Relaxed structures: amorphous Ni50Fe32B13Nb5

A learned potential made each cell by melting and quenching, and DFT then relaxed it at 0 K.

A cell of the glass, with its volume free (13 B, 32 Fe, 5 Nb and 50 Ni atoms), relaxed in r2SCAN:
100
Lattice="10.2461 0 0 0 10.2461 0 0 0 10.2461" pbc="T T T"
Fe 3.87 4.897 0.09
B 3.653 8.633 0.128
Fe 3.98 0.43 0.467
Ni 1.689 6.099 0.52
B 7.455 4.582 0.773
Ni 1.535 8.513 0.753
B 7.578 10.018 0.787
Ni 9.514 4.223 0.994
Ni 1.388 0.869 1.111
Fe 5.683 8.858 1.097
Fe 3.709 6.934 1.21
Ni 3.12 2.709 1.331
Ni 7.91 7.995 1.344
Fe 9.728 9.522 1.3
Ni 5.612 3.738 1.371
Ni 6.028 6.177 1.38
Fe 10.007 6.796 1.365
Ni 8.983 1.544 1.499
B 0.498 2.697 1.541
Ni 6.404 1.257 1.631
Ni 3.354 9.048 2.155
B 3.085 0.812 2.421
Ni 7.612 3.327 2.383
Ni 8.15 5.731 2.365
Nb 1.714 4.595 2.505
Ni 4.186 4.938 2.723
Ni 7.667 9.777 2.817
Fe 4.692 2.088 2.917
Fe 1.798 7.179 2.941
Ni 1.613 2.099 3.183
B 6.162 5.594 3.283
Fe 4.551 7.2 3.343
Fe 1.474 9.682 3.302
Ni 9.681 8.178 3.375
Ni 9.777 0.609 3.475
Ni 6.919 7.509 3.535
Nb 5.172 9.864 3.532
Nb 9.529 3.132 3.79
Fe 10.073 5.711 3.83
Fe 7.183 1.524 3.994
Ni 5.897 3.727 4.044
Fe 3.377 3.338 4.423
B 8.778 9.567 4.519
Ni 3.189 0.804 4.551
Fe 7.768 5.09 4.608
Ni 3.076 8.512 4.621
Ni 3.086 5.821 4.835
Ni 5.674 6.127 5.236
B 5.365 8.07 5.173
Ni 6.999 9.416 5.245
Fe 1.208 4.007 5.299
Ni 0.994 7.032 5.251
Fe 0.984 1.46 5.373
Ni 5.321 1.706 5.506
Nb 8.533 7.316 5.501
Ni 0.312 9.369 5.464
Ni 8.854 0.967 5.73
Ni 7.544 3.024 5.834
Ni 4.74 9.71 6.129
B 9.757 2.773 6.191
Ni 4.975 3.975 6.167
B 3.067 4.369 6.271
Fe 9.471 4.863 6.418
Fe 2.848 2.228 6.554
Ni 3.528 7.636 6.729
Fe 2.444 9.927 6.698
Ni 7.025 5.157 7.037
Ni 1.926 5.721 7.089
Ni 6.235 7.814 7.084
Ni 8.778 9.186 7.234
Nb 6.826 0.454 7.319
Ni 0.929 8.036 7.412
Fe 0.374 0.686 7.65
Fe 4.648 5.776 7.634
Ni 0.769 3.45 7.795
Ni 8.642 6.836 7.847
Fe 8.677 2.286 7.872
Fe 6.18 2.928 7.887
Ni 4.317 1.122 8.011
Fe 3.448 3.752 8.277
B 6.8 6.474 8.525
Fe 4.645 9.135 8.549
Ni 8.645 4.351 8.8
Ni 0.224 5.853 8.93
B 2.112 5.185 8.981
Fe 2.714 7.247 8.956
Fe 2.266 9.62 9.027
Fe 2.241 1.756 9.134
Fe 7.31 8.498 9.286
Ni 8.67 0.292 9.418
Ni 6.179 4.769 9.435
Fe 9.9 8.29 9.37
Ni 5.171 7.101 9.534
B 0.446 0.16 9.715
Ni 6.203 0.475 9.652
Ni 10.129 2.182 9.778
Fe 4.845 2.501 9.885
Fe 7.503 2.564 10.083
Ni 8.129 6.216 10.132
Ni 1.472 3.82 10.199

A cell of the glass, with its volume free (13 B, 32 Fe, 5 Nb and 50 Ni atoms), relaxed in r2SCAN:
100
Lattice="10.2829 0 0 0 10.2829 0 0 0 10.2829" pbc="T T T"
Ni 7.517 3.496 0.237
Fe 3.353 3.71 0.324
Fe 7.395 5.97 0.438
Ni 4.321 8.053 0.413
Ni 4.283 1.27 0.623
Fe 1.964 1.608 0.696
Fe 9.59 7.575 0.888
Ni 7.686 1.114 1.006
Fe 9.949 2.273 1.131
Ni 1.812 7.955 1.108
Ni 5.371 5 1.292
Fe 2.957 5.922 1.305
Fe 0.6 10.035 1.258
Fe 9.257 4.833 1.434
Ni 1.295 3.955 1.52
Ni 5.709 9.88 1.593
Ni 8.005 9.088 1.841
Nb 5.787 2.647 1.867
Fe 6.007 7.352 2.024
Fe 3.053 9.871 1.97
B 3.688 7.685 2.214
B 3.787 4.276 2.313
Ni 3.08 2.477 2.499
Ni 0.619 6.192 2.537
Ni 8.204 2.996 2.626
Ni 8.254 6.77 2.687
Ni 9.294 0.677 2.756
B 10.218 3.7 3.086
Fe 10.163 8.465 3.12
Fe 6.78 4.905 3.239
Ni 4.616 1.046 3.318
Ni 0.95 2.031 3.408
Fe 4.311 6.043 3.41
Fe 7.054 0.525 3.474
Fe 2.103 4.592 3.64
Ni 2.299 7.772 3.625
B 7.399 8.405 3.618
B 0.536 0.104 3.877
Nb 4.801 8.858 3.869
Ni 4.576 3.68 4.059
Ni 9.228 5.065 4.076
Ni 2.498 0.084 4.287
Ni 6.616 2.648 4.463
Ni 9.036 2.439 4.701
Ni 6.427 6.854 4.712
Ni 8.814 7.526 4.935
Fe 2.895 2.309 5.009
Ni 9.009 10.115 4.962
B 5.27 5.208 5.119
Fe 0.888 6.455 5.153
Ni 0.801 8.965 5.335
Ni 6.802 9.249 5.313
Fe 0.624 3.879 5.392
B 2.757 8.715 5.371
Ni 5.262 1.005 5.471
Fe 3.977 7.074 5.547
Fe 0.556 1.26 5.798
Nb 7.485 4.412 5.948
Fe 2.984 4.935 5.867
B 5.696 7.868 6.344
Fe 7.58 1.28 6.354
B 8.399 8.924 6.509
Fe 4.281 9.537 6.539
Nb 4.937 3.311 6.698
Ni 9.445 5.504 6.7
B 3.697 1.317 6.821
Ni 5.38 5.873 7.028
Ni 7.522 7.102 7.047
Ni 2.17 7.72 7.046
Ni 9.976 7.777 7.025
Fe 1.982 2.801 7.138
Fe 2.123 10.282 7.115
Ni 9.625 2.896 7.155
Ni 9.517 0.026 7.5
B 3.397 6.216 7.52
Ni 6.539 9.207 7.615
Fe 1.184 5.483 7.804
Ni 5.455 1.2 7.867
Ni 7.274 2.867 8.073
Fe 4.54 7.96 8.235
B 8.466 8.677 8.304
Ni 3.325 4.438 8.387
Ni 7.019 5.116 8.543
Ni 3.266 1.81 8.809
Ni 7.421 0.498 8.929
Fe 0.862 0.965 8.979
Ni 8.953 6.823 9.029
Ni 9.298 4.456 9.062
Nb 0.782 8.468 9.062
Fe 9.096 2.019 9.286
Ni 2.715 6.777 9.326
Fe 1.112 3.417 9.366
Ni 5.323 3.358 9.397
Fe 5.021 5.923 9.503
Ni 5.193 9.915 9.51
Ni 2.773 9.784 9.759
B 6.182 1.632 9.921
Fe 6.895 8.283 9.969
Ni 9.127 9.725 9.98
Ni 0.72 5.825 10.282

A cell of the glass, with its volume free (13 B, 32 Fe, 5 Nb and 50 Ni atoms), relaxed in r2SCAN:
100
Lattice="10.2823 0 0 0 10.2823 0 0 0 10.2823" pbc="T T T"
Fe 4.481 1.572 0.124
Fe 10.026 5.988 0.295
Ni 6.759 4.463 0.483
Fe 6.81 1.873 1.017
Fe 2.825 3.381 0.99
Fe 3.413 9.716 0.958
Ni 5.786 9.781 1.02
Fe 8.261 9.947 0.98
Ni 6.725 6.966 1.19
Ni 9.006 4.014 1.406
Nb 1.834 7.379 1.39
Fe 0.692 2.265 1.631
Fe 0.963 9.992 1.609
Ni 4.38 7.635 1.697
Ni 5.056 3.49 1.807
B 5.439 5.495 1.77
Ni 1.041 4.727 1.861
Ni 9 7.716 1.903
B 5.184 1.505 2.24
Ni 3.443 5.351 2.266
Fe 3.051 1.386 2.36
Fe 8.837 1.538 2.431
Fe 7.221 4.793 2.839
Ni 6.846 8.673 2.868
Ni 9.517 9.746 3.147
Ni 9.439 5.827 3.241
B 7.629 6.853 3.249
Fe 2.776 9.455 3.261
Ni 6.879 2.46 3.429
B 4.872 8.465 3.392
Fe 9.994 3.431 3.536
Ni 0.706 7.93 3.456
Fe 5.513 6.409 3.648
Fe 5.141 0.196 3.785
Fe 0.877 1.033 3.823
Fe 2.214 3.282 3.797
Ni 4.517 2.589 3.948
Fe 3.052 7.162 3.869
Ni 1.398 5.545 3.98
Ni 7.578 0.167 4.305
Ni 8.789 8.03 4.406
B 7.887 3.826 4.726
Ni 3.693 5.123 4.765
Ni 5.923 4.274 4.987
Ni 8.78 2.042 5.12
Ni 7.701 5.927 5.151
Fe 3.973 8.724 5.228
Nb 6.452 8.381 5.367
Ni 1.568 9.088 5.364
Ni 9.703 4.548 5.483
Nb 3.107 0.961 5.582
Fe 0.282 6.812 5.617
Fe 9.773 10.068 5.743
Nb 6.215 1.926 5.884
Fe 0.76 2.332 5.903
Ni 3.667 3.205 6.087
Ni 1.748 4.572 6.146
Ni 5.277 6.31 6.342
Ni 2.694 6.977 6.366
Ni 7.797 3.8 6.798
Fe 8.694 8.102 6.808
Ni 5.172 10.06 6.801
Ni 7.54 10.224 6.779
B 7.159 6.686 6.946
B 4.485 8.03 7.094
Ni 5.422 3.979 7.279
Ni 2.935 9.298 7.316
Ni 8.955 5.862 7.41
Ni 0.743 8.335 7.559
Fe 1.051 0.569 7.668
Fe 8.875 1.62 7.68
Ni 10.176 3.696 7.674
Ni 3.579 5.323 7.815
Ni 4.656 1.764 7.985
Fe 1.113 5.785 8.037
Ni 6.22 8.082 8.144
Nb 2.454 3.073 8.255
B 3.047 0.657 8.475
Fe 6.502 5.503 8.569
B 9.852 7.196 8.663
Fe 6.778 2.833 8.82
Ni 8.585 9.398 8.761
B 0.344 2.106 8.882
Fe 3.415 7.455 8.945
Fe 6.71 0.496 9.086
Ni 4.534 9.671 9.107
Ni 8.589 4.527 9.287
B 1.254 7.325 9.386
Ni 8.083 7.066 9.467
Ni 1.913 9.313 9.524
Ni 4.609 3.781 9.558
Ni 10.125 0.463 9.92
Ni 0.617 3.748 9.992
Fe 2.411 5.444 10.013
B 6.991 8.685 10.008
Ni 2.001 1.367 10.136
Fe 8.789 2.27 10.102
Ni 4.78 5.995 10.246
B 5.337 7.987 10.162
Ni 10.097 8.415 10.262

A cell of the glass, with its volume free (13 B, 32 Fe, 5 Nb and 50 Ni atoms), relaxed in r2SCAN:
100
Lattice="10.2735 0 0 0 10.2735 0 0 0 10.2735" pbc="T T T"
B 9.439 0.05 0.133
Ni 2.169 2.162 0.11
Fe 4.477 1.358 0.249
Fe 3.811 5.44 0.16
Ni 1.522 5.062 0.328
B 6.332 8.005 0.268
Fe 5.857 3.607 0.417
B 6.598 1.237 0.463
Ni 0.295 7.255 0.599
Ni 9.316 5.217 0.792
Ni 1.003 9.653 0.831
Ni 5.756 9.658 1.247
Ni 2.471 7.036 1.342
Ni 10.128 1.537 1.425
Fe 7.873 2.943 1.383
Fe 3.719 3.253 1.428
Ni 9.084 8.876 1.407
Fe 3.416 9.161 1.475
Ni 5.003 6.942 1.615
Fe 7.185 5.415 1.694
B 8.938 6.846 1.812
Ni 7.909 0.585 1.913
Ni 1.493 3.387 2.072
Fe 2.182 0.988 2.228
Fe 7.156 7.795 2.36
Fe 5.662 1.785 2.472
Ni 5.397 4.291 2.644
Ni 0.605 5.88 2.559
Fe 9.588 3.856 2.724
B 5.181 8.486 2.921
B 8.801 1.94 3.12
Nb 3.142 5.204 3.054
Ni 1.499 8.731 3.085
B 8.236 9.301 3.28
Fe 9.992 0.031 3.357
Ni 3.476 7.543 3.4
Fe 4.053 0.053 3.518
Ni 8.513 5.847 3.578
Fe 9.67 7.832 3.56
Ni 6.423 9.861 3.665
Fe 7.294 3.541 3.825
Ni 0.504 2.164 3.876
Fe 5.739 6.346 3.914
B 1.247 4.11 4.019
Nb 3.313 2.499 4.27
Ni 1.82 0.284 4.663
Fe 1.203 6.441 4.785
Fe 7.556 7.825 4.888
Ni 4.864 8.507 4.937
Fe 6.185 1.544 4.989
Ni 5.192 4.083 5.03
Fe 9.532 4.239 5.069
B 2.397 4.607 5.214
Ni 8.749 2.044 5.269
Fe 2.563 8.432 5.328
Ni 8.275 10.005 5.278
B 10.243 0.601 5.403
Ni 7.331 5.348 5.512
Ni 3.695 6.191 5.604
Ni 0.084 8.836 5.569
Ni 9.353 6.595 6.036
Ni 3.889 0.321 6.062
Nb 1.298 2.424 6.248
Ni 5.87 7.024 6.37
Fe 6.124 9.548 6.487
Ni 0.86 4.911 6.676
B 5.668 4.87 6.749
Ni 3.352 4.038 6.813
Fe 4.992 2.314 6.891
Ni 7.211 3.498 6.955
B 8.886 4.803 6.965
Ni 1.139 7.411 7.145
Fe 7.385 1.095 7.19
Ni 9.597 0.459 7.271
Nb 1.743 9.852 7.311
Ni 3.901 8.237 7.397
Fe 8.427 8.416 7.374
Ni 9.603 3.101 7.711
Fe 7.451 6.065 7.847
Ni 3.017 1.66 8.074
Ni 4.728 5.906 8.088
Ni 2.474 5.828 8.332
Fe 5.069 0.012 8.494
B 6.007 4.298 8.483
Ni 6.258 8.071 8.503
Fe 1.649 3.652 8.643
Nb 10.037 5.885 8.73
Ni 6.246 2.187 8.913
Fe 0.596 1.092 9.122
Ni 4.11 3.553 9.076
Ni 10.041 8.901 9.053
Ni 7.918 4.165 9.359
Fe 2.018 7.886 9.358
Fe 8.528 1.678 9.528
Ni 7.518 9.756 9.742
Ni 2.822 10.144 9.65
Ni 4.331 7.993 9.827
Ni 6.142 5.967 9.937
Fe 8.181 7.26 10.028
Ni 10.17 3.309 10.135
